Relaxed structures from a DFT study of butanal adsorbed on Si(100)-(2×1), with one H on each dimer atom

They can include metastable forms and reference structures, such as a clean host or a free molecule. Learned potentials proposed many of the starting structures, and made any amorphous part.

A slab (C4H32OSi56), relaxed in r2SCAN+rVV10 with the first 32 atoms held:
93
Lattice="10.8715 0 0 0 10.8715 0 0 0 31" pbc="T T F"
H 0.806 0.806 5.006
H 6.239 0.804 5
H 1.912 1.912 5.006
H 7.35 1.914 5
H 3.524 3.524 5.006
H 8.957 3.522 5
H 4.63 4.63 5.006
H 10.068 4.632 5
H 0.804 6.239 5
H 6.242 6.242 5.006
H 7.348 7.348 5.006
H 1.914 7.35 5
H 3.522 8.957 5
H 8.959 8.959 5.006
H 4.632 10.068 5
H 10.066 10.066 5.006
Si 0 0 5.928
Si 5.436 0 5.928
Si 2.718 2.718 5.928
Si 8.154 2.718 5.928
Si 0 5.436 5.928
Si 5.436 5.436 5.928
Si 2.718 8.154 5.928
Si 8.154 8.154 5.928
Si 4.077 1.359 7.287
Si 9.513 1.359 7.287
Si 1.359 4.077 7.287
Si 6.795 4.077 7.287
Si 4.077 6.795 7.287
Si 9.513 6.795 7.287
Si 1.359 9.513 7.287
Si 6.795 9.513 7.287
Si 8.132 0.022 8.644
Si 5.457 2.696 8.644
Si 10.849 2.743 8.643
Si 8.179 5.414 8.643
Si 2.694 5.46 8.645
Si 0.024 8.129 8.644
Si 5.413 8.176 8.643
Si 2.74 10.85 8.643
Si 1.36 1.362 9.918
Si 4.074 4.078 9.92
Si 6.797 6.796 9.916
Si 9.512 9.508 9.918
Si 6.794 1.36 10.08
Si 9.521 4.085 10.084
Si 1.357 6.792 10.089
Si 4.072 9.508 10.081
Si 2.71 2.726 11.24
Si 5.44 5.437 11.23
Si 8.157 8.147 11.238
Si 0.004 10.868 11.227
Si 8.158 2.725 11.471
Si 0.001 5.441 11.503
Si 2.714 8.151 11.49
Si 5.432 10.867 11.473
Si 9.586 1.286 12.703
Si 4 1.429 12.711
Si 6.732 4.158 12.717
Si 4.158 6.718 12.725
Si 9.436 6.874 12.746
Si 6.864 9.435 12.715
Si 1.277 9.587 12.731
Si 1.433 4.005 12.751
Si 2.21 0.51 13.935
Si 0.498 2.2 13.935
Si 4.953 3.205 13.922
Si 3.261 4.905 13.934
Si 5.945 7.646 13.943
Si 10.342 8.683 13.946
Si 8.646 10.382 13.923
Si 7.647 5.942 13.957
H 2.594 0.154 15.334
H 0.093 2.527 15.333
H 5.323 2.832 15.321
H 5.562 8.032 15.335
H 8.269 10.768 15.317
H 2.965 5.261 15.351
H 8.001 5.56 15.354
H 10.682 8.357 15.355
H 2.102 7.54 15.714
O 0.086 5.611 15.761
H 0.919 4.019 16.665
C 0.734 5.116 16.652
C 2.295 7.918 16.72
H 2.257 9.008 16.675
H 3.313 7.628 16.995
H 0.273 7.685 17.433
C 1.282 7.373 17.718
C 1.317 5.857 17.818
H 2.337 5.481 17.966
H 0.759 5.494 18.694
H 1.476 7.797 18.707

A slab (C4H32OSi56), relaxed in r2SCAN+rVV10 with the first 32 atoms held:
93
Lattice="10.8715 0 0 0 10.8715 0 0 0 31" pbc="T T F"
H 0.806 0.806 5.006
H 6.239 0.804 5
H 1.912 1.912 5.006
H 7.35 1.914 5
H 3.524 3.524 5.006
H 8.957 3.522 5
H 4.63 4.63 5.006
H 10.068 4.632 5
H 0.804 6.239 5
H 6.242 6.242 5.006
H 7.348 7.348 5.006
H 1.914 7.35 5
H 3.522 8.957 5
H 8.959 8.959 5.006
H 4.632 10.068 5
H 10.066 10.066 5.006
Si 0 0 5.928
Si 5.436 0 5.928
Si 2.718 2.718 5.928
Si 8.154 2.718 5.928
Si 0 5.436 5.928
Si 5.436 5.436 5.928
Si 2.718 8.154 5.928
Si 8.154 8.154 5.928
Si 4.077 1.359 7.287
Si 9.513 1.359 7.287
Si 1.359 4.077 7.287
Si 6.795 4.077 7.287
Si 4.077 6.795 7.287
Si 9.513 6.795 7.287
Si 1.359 9.513 7.287
Si 6.795 9.513 7.287
Si 8.132 0.023 8.644
Si 5.458 2.696 8.644
Si 10.85 2.742 8.642
Si 8.178 5.414 8.642
Si 2.695 5.46 8.646
Si 0.025 8.13 8.646
Si 5.411 8.176 8.643
Si 2.74 10.847 8.643
Si 1.359 1.358 9.916
Si 4.078 4.079 9.92
Si 6.794 6.794 9.915
Si 9.515 9.514 9.92
Si 6.794 1.358 10.081
Si 9.52 4.084 10.081
Si 1.363 6.798 10.089
Si 4.066 9.502 10.083
Si 2.716 2.717 11.231
Si 5.434 5.443 11.237
Si 8.151 8.153 11.23
Si 0.007 10.869 11.238
Si 8.16 2.725 11.47
Si 0.006 5.441 11.492
Si 2.716 8.148 11.505
Si 5.427 10.863 11.47
Si 9.589 1.295 12.711
Si 3.999 1.423 12.712
Si 1.444 4.003 12.732
Si 6.729 4.153 12.711
Si 4.154 6.713 12.746
Si 9.435 6.876 12.728
Si 6.856 9.433 12.713
Si 1.28 9.588 12.745
Si 2.209 0.513 13.945
Si 0.505 2.215 13.941
Si 4.952 3.199 13.917
Si 3.259 4.896 13.942
Si 7.648 5.942 13.941
Si 10.326 8.695 13.933
Si 8.632 10.39 13.916
Si 5.945 7.646 13.95
H 2.589 0.16 15.347
H 0.125 2.592 15.337
H 5.33 2.819 15.313
H 8.029 5.559 15.335
O 2.495 7.855 15.281
H 8.259 10.762 15.315
H 2.938 5.196 15.361
H 5.592 8.028 15.35
H 10.614 8.37 15.357
H 0.504 6.314 15.898
C 2.393 8.143 16.45
H 3.012 8.963 16.875
H 1.467 5.403 17.032
C 0.756 6.229 16.958
C 1.435 7.512 17.414
H 9.927 4.978 17.456
H 9.63 6.705 17.648
H 0.688 8.299 17.612
C 10.379 5.919 17.772
H 1.952 7.386 18.374
H 10.606 5.841 18.838

A slab (C4H32OSi56), relaxed in r2SCAN+rVV10 with the first 32 atoms held:
93
Lattice="10.8715 0 0 0 10.8715 0 0 0 31" pbc="T T F"
H 0.806 0.806 5.006
H 6.239 0.804 5
H 1.912 1.912 5.006
H 7.35 1.914 5
H 3.524 3.524 5.006
H 8.957 3.522 5
H 4.63 4.63 5.006
H 10.068 4.632 5
H 0.804 6.239 5
H 6.242 6.242 5.006
H 7.348 7.348 5.006
H 1.914 7.35 5
H 3.522 8.957 5
H 8.959 8.959 5.006
H 4.632 10.068 5
H 10.066 10.066 5.006
Si 0 0 5.928
Si 5.436 0 5.928
Si 2.718 2.718 5.928
Si 8.154 2.718 5.928
Si 0 5.436 5.928
Si 5.436 5.436 5.928
Si 2.718 8.154 5.928
Si 8.154 8.154 5.928
Si 4.077 1.359 7.287
Si 9.513 1.359 7.287
Si 1.359 4.077 7.287
Si 6.795 4.077 7.287
Si 4.077 6.795 7.287
Si 9.513 6.795 7.287
Si 1.359 9.513 7.287
Si 6.795 9.513 7.287
Si 8.132 0.023 8.644
Si 5.458 2.696 8.643
Si 10.849 2.742 8.643
Si 8.177 5.414 8.642
Si 2.695 5.46 8.645
Si 0.025 8.131 8.645
Si 5.412 8.176 8.643
Si 2.741 10.847 8.643
Si 1.359 1.358 9.915
Si 4.08 4.081 9.92
Si 6.794 6.794 9.917
Si 9.515 9.514 9.92
Si 6.794 1.359 10.081
Si 9.518 4.084 10.081
Si 1.364 6.8 10.088
Si 4.069 9.504 10.084
Si 2.717 2.719 11.228
Si 5.433 5.444 11.239
Si 8.153 8.154 11.231
Si 0.007 10.87 11.237
Si 8.157 2.725 11.472
Si 0.006 5.442 11.488
Si 2.718 8.15 11.505
Si 5.429 10.864 11.473
Si 9.588 1.294 12.712
Si 4.001 1.428 12.712
Si 1.443 4.005 12.725
Si 6.727 4.154 12.715
Si 4.154 6.716 12.749
Si 9.438 6.877 12.728
Si 6.86 9.434 12.715
Si 1.282 9.59 12.744
Si 2.206 0.52 13.94
Si 0.503 2.22 13.936
Si 4.946 3.206 13.923
Si 3.249 4.903 13.945
Si 7.652 5.943 13.942
Si 10.335 8.691 13.936
Si 8.638 10.386 13.92
Si 5.949 7.645 13.95
O 2.591 7.931 15.243
H 2.582 0.177 15.345
H 0.126 2.597 15.333
H 5.323 2.823 15.318
H 8.035 5.563 15.337
H 8.264 10.76 15.319
H 2.903 5.208 15.358
H 5.605 8.028 15.352
H 10.638 8.359 15.357
H 0.67 6.47 16.109
C 2.593 8.306 16.391
H 3.296 9.106 16.711
C 0.958 6.492 17.162
H 1.669 5.673 17.297
C 1.663 7.81 17.456
H 0.929 8.623 17.577
H 10.133 5.321 17.834
H 9.867 7.064 17.875
C 10.609 6.28 18.045
H 2.205 7.787 18.408
H 0.002 6.296 19.105

A slab (C4H32OSi56), relaxed in r2SCAN+rVV10 with the first 32 atoms held:
93
Lattice="10.8715 0 0 0 10.8715 0 0 0 31" pbc="T T F"
H 0.806 0.806 5.006
H 6.239 0.804 5
H 1.912 1.912 5.006
H 7.35 1.914 5
H 3.524 3.524 5.006
H 8.957 3.522 5
H 4.63 4.63 5.006
H 10.068 4.632 5
H 0.804 6.239 5
H 6.242 6.242 5.006
H 7.348 7.348 5.006
H 1.914 7.35 5
H 3.522 8.957 5
H 8.959 8.959 5.006
H 4.632 10.068 5
H 10.066 10.066 5.006
Si 0 0 5.928
Si 5.436 0 5.928
Si 2.718 2.718 5.928
Si 8.154 2.718 5.928
Si 0 5.436 5.928
Si 5.436 5.436 5.928
Si 2.718 8.154 5.928
Si 8.154 8.154 5.928
Si 4.077 1.359 7.287
Si 9.513 1.359 7.287
Si 1.359 4.077 7.287
Si 6.795 4.077 7.287
Si 4.077 6.795 7.287
Si 9.513 6.795 7.287
Si 1.359 9.513 7.287
Si 6.795 9.513 7.287
Si 8.132 0.024 8.643
Si 5.459 2.696 8.642
Si 10.848 2.742 8.646
Si 8.178 5.413 8.645
Si 2.693 5.458 8.643
Si 0.023 8.129 8.643
Si 5.414 8.177 8.644
Si 2.74 10.85 8.644
Si 1.361 1.363 9.92
Si 4.076 4.076 9.916
Si 6.797 6.797 9.92
Si 9.512 9.512 9.915
Si 6.801 1.367 10.081
Si 9.517 4.082 10.089
Si 1.35 6.786 10.084
Si 4.076 9.513 10.081
Si 10.87 0.001 11.229
Si 2.715 2.726 11.239
Si 5.434 5.436 11.23
Si 8.16 8.153 11.237
Si 5.44 0.008 11.471
Si 8.16 2.725 11.489
Si -0.001 5.432 11.505
Si 2.71 8.146 11.471
Si 9.597 1.287 12.728
Si 4.01 1.437 12.714
Si 1.436 3.998 12.748
Si 6.719 4.159 12.728
Si 4.14 6.716 12.714
Si 9.435 6.872 12.744
Si 6.87 9.449 12.711
Si 1.282 9.581 12.712
Si 2.23 0.486 13.921
Si 0.534 2.183 13.944
Si 4.932 3.225 13.942
Si 7.613 5.976 13.934
Si 5.917 7.671 13.918
Si 10.36 8.672 13.941
Si 8.657 10.373 13.938
Si 3.23 4.928 13.95
H 2.608 0.105 15.316
H 5.315 2.845 15.337
O 10.709 5.191 15.25
H 5.543 8.044 15.316
H 10.738 8.325 15.346
H 8.279 10.75 15.335
H 0.197 2.487 15.359
H 2.881 5.311 15.351
H 7.909 5.649 15.357
H 8.769 3.695 16.014
C 10.67 5.535 16.408
H 0.471 6.342 16.77
C 9.026 3.684 17.076
H 9.731 2.859 17.206
C 9.722 4.99 17.433
H 8.983 5.797 17.575
H 7.311 2.493 17.662
H 7.04 4.233 17.742
C 7.779 3.446 17.914
H 10.247 4.931 18.393
H 8.01 3.433 18.982

A slab (C4H32OSi56), relaxed in r2SCAN+rVV10 with the first 32 atoms held:
93
Lattice="10.8715 0 0 0 10.8715 0 0 0 31" pbc="T T F"
H 0.806 0.806 5.006
H 6.239 0.804 5
H 1.912 1.912 5.006
H 7.35 1.914 5
H 3.524 3.524 5.006
H 8.957 3.522 5
H 4.63 4.63 5.006
H 10.068 4.632 5
H 0.804 6.239 5
H 6.242 6.242 5.006
H 7.348 7.348 5.006
H 1.914 7.35 5
H 3.522 8.957 5
H 8.959 8.959 5.006
H 4.632 10.068 5
H 10.066 10.066 5.006
Si 0 0 5.928
Si 5.436 0 5.928
Si 2.718 2.718 5.928
Si 8.154 2.718 5.928
Si 0 5.436 5.928
Si 5.436 5.436 5.928
Si 2.718 8.154 5.928
Si 8.154 8.154 5.928
Si 4.077 1.359 7.287
Si 9.513 1.359 7.287
Si 1.359 4.077 7.287
Si 6.795 4.077 7.287
Si 4.077 6.795 7.287
Si 9.513 6.795 7.287
Si 1.359 9.513 7.287
Si 6.795 9.513 7.287
Si 8.132 0.023 8.644
Si 5.461 2.696 8.644
Si 10.846 2.742 8.644
Si 8.177 5.413 8.645
Si 2.698 5.458 8.643
Si 0.022 8.131 8.644
Si 5.412 8.177 8.643
Si 2.74 10.849 8.643
Si 1.355 1.359 9.916
Si 4.083 4.08 9.92
Si 6.794 6.795 9.919
Si 9.51 9.511 9.921
Si 6.8 1.363 10.082
Si 9.511 4.076 10.087
Si 1.358 6.791 10.079
Si 4.076 9.513 10.083
Si 10.868 0.001 11.236
Si 2.717 2.72 11.226
Si 5.441 5.439 11.243
Si 8.149 8.152 11.239
Si 5.439 0.005 11.476
Si 8.152 2.721 11.493
Si 10.87 5.437 11.483
Si 2.712 8.151 11.478
Si 9.589 1.283 12.735
Si 4.003 1.437 12.71
Si 1.436 4 12.722
Si 6.726 4.16 12.745
Si 4.144 6.723 12.723
Si 9.432 6.864 12.729
Si 6.866 9.445 12.724
Si 1.278 9.582 12.721
Si 2.226 0.493 13.928
Si 0.53 2.195 13.935
Si 4.921 3.223 13.937
Si 3.223 4.93 13.943
Si 5.914 7.674 13.944
Si 10.361 8.656 13.944
Si 8.659 10.362 13.95
Si 7.62 5.981 13.972
H 9.707 4.597 15.157
H 2.603 0.124 15.325
H 0.197 2.553 15.344
H 5.276 2.822 15.329
H 2.843 5.302 15.338
H 5.54 8.049 15.34
H 10.742 8.28 15.338
H 8.281 10.74 15.345
H 7.908 2.958 15.463
O 7.98 5.696 15.556
C 8.974 4.749 15.962
C 8.339 3.428 16.355
H 9.137 2.762 16.7
H 9.507 5.196 16.806
H 6.456 4.186 17.058
C 7.268 3.558 17.435
H 6.836 2.569 17.612
H 8.114 5.169 18.629
C 7.789 4.134 18.747
H 8.636 3.556 19.125
H 7.012 4.124 19.512

A slab (C4H32OSi56), relaxed in r2SCAN+rVV10 with the first 32 atoms held:
93
Lattice="10.8715 0 0 0 10.8715 0 0 0 31" pbc="T T F"
H 0.806 0.806 5.006
H 6.239 0.804 5
H 1.912 1.912 5.006
H 7.35 1.914 5
H 3.524 3.524 5.006
H 8.957 3.522 5
H 4.63 4.63 5.006
H 10.068 4.632 5
H 0.804 6.239 5
H 6.242 6.242 5.006
H 7.348 7.348 5.006
H 1.914 7.35 5
H 3.522 8.957 5
H 8.959 8.959 5.006
H 4.632 10.068 5
H 10.066 10.066 5.006
Si 0 0 5.928
Si 5.436 0 5.928
Si 2.718 2.718 5.928
Si 8.154 2.718 5.928
Si 0 5.436 5.928
Si 5.436 5.436 5.928
Si 2.718 8.154 5.928
Si 8.154 8.154 5.928
Si 4.077 1.359 7.287
Si 9.513 1.359 7.287
Si 1.359 4.077 7.287
Si 6.795 4.077 7.287
Si 4.077 6.795 7.287
Si 9.513 6.795 7.287
Si 1.359 9.513 7.287
Si 6.795 9.513 7.287
Si 8.131 0.023 8.643
Si 5.458 2.694 8.643
Si 10.85 2.742 8.645
Si 8.178 5.413 8.642
Si 2.695 5.458 8.645
Si 0.025 8.128 8.643
Si 5.412 8.177 8.643
Si 2.739 10.854 8.644
Si 1.363 1.368 9.926
Si 4.075 4.074 9.919
Si 6.796 6.793 9.916
Si 9.514 9.51 9.915
Si 6.795 1.359 10.082
Si 9.517 4.082 10.083
Si 1.357 6.791 10.086
Si 4.072 9.513 10.079
Si 5.441 5.428 11.229
Si 8.154 8.152 11.232
Si 0.003 10.868 11.228
Si 2.718 2.729 11.253
Si 8.159 2.721 11.476
Si 0.003 5.434 11.496
Si 2.718 8.151 11.481
Si 5.432 10.869 11.477
Si 9.591 1.284 12.71
Si 4.006 1.428 12.726
Si 6.725 4.146 12.723
Si 4.154 6.712 12.712
Si 9.434 6.872 12.731
Si 6.864 9.435 12.716
Si 1.281 9.585 12.726
Si 1.439 4.014 12.761
Si 2.213 0.5 13.942
Si 0.506 2.198 13.942
Si 4.954 3.199 13.949
Si 7.641 5.942 13.943
Si 5.94 7.644 13.933
Si 10.341 8.682 13.937
Si 8.644 10.381 13.928
Si 3.27 4.916 13.97
H 1.785 6.952 14.963
H 2.586 0.12 15.338
H 0.103 2.526 15.34
H 5.336 2.826 15.343
H 8.008 5.569 15.342
H 5.564 8.024 15.328
H 10.688 8.339 15.348
H 8.272 10.758 15.324
O 2.971 5.338 15.539
H 10.626 5.729 15.694
C 2.321 6.577 15.849
H 3.09 7.314 16.106
H 0.662 4.429 16.442
C 0.225 5.411 16.635
C 1.343 6.384 16.984
H 0.926 7.365 17.239
H 9.271 4.578 17.468
C 10.041 5.306 17.726
H 1.885 6.031 17.867
H 9.549 6.268 17.891
H 10.489 4.996 18.673

The free adsorbate (C4H8O), relaxed in r2SCAN+rVV10:
13
C4H8O
C 0.811 1.257 -0.481
C -0.189 0.713 0.533
C -0.15 -0.805 0.634
C -0.731 -1.529 -0.547
O -1.31 -1.003 -1.462
H 0.759 2.345 -0.539
H 0.611 0.86 -1.476
H 1.834 0.988 -0.206
H 0.012 1.139 1.519
H -1.2 1.019 0.252
H -0.709 -1.17 1.507
H 0.871 -1.18 0.785
H -0.609 -2.636 -0.52
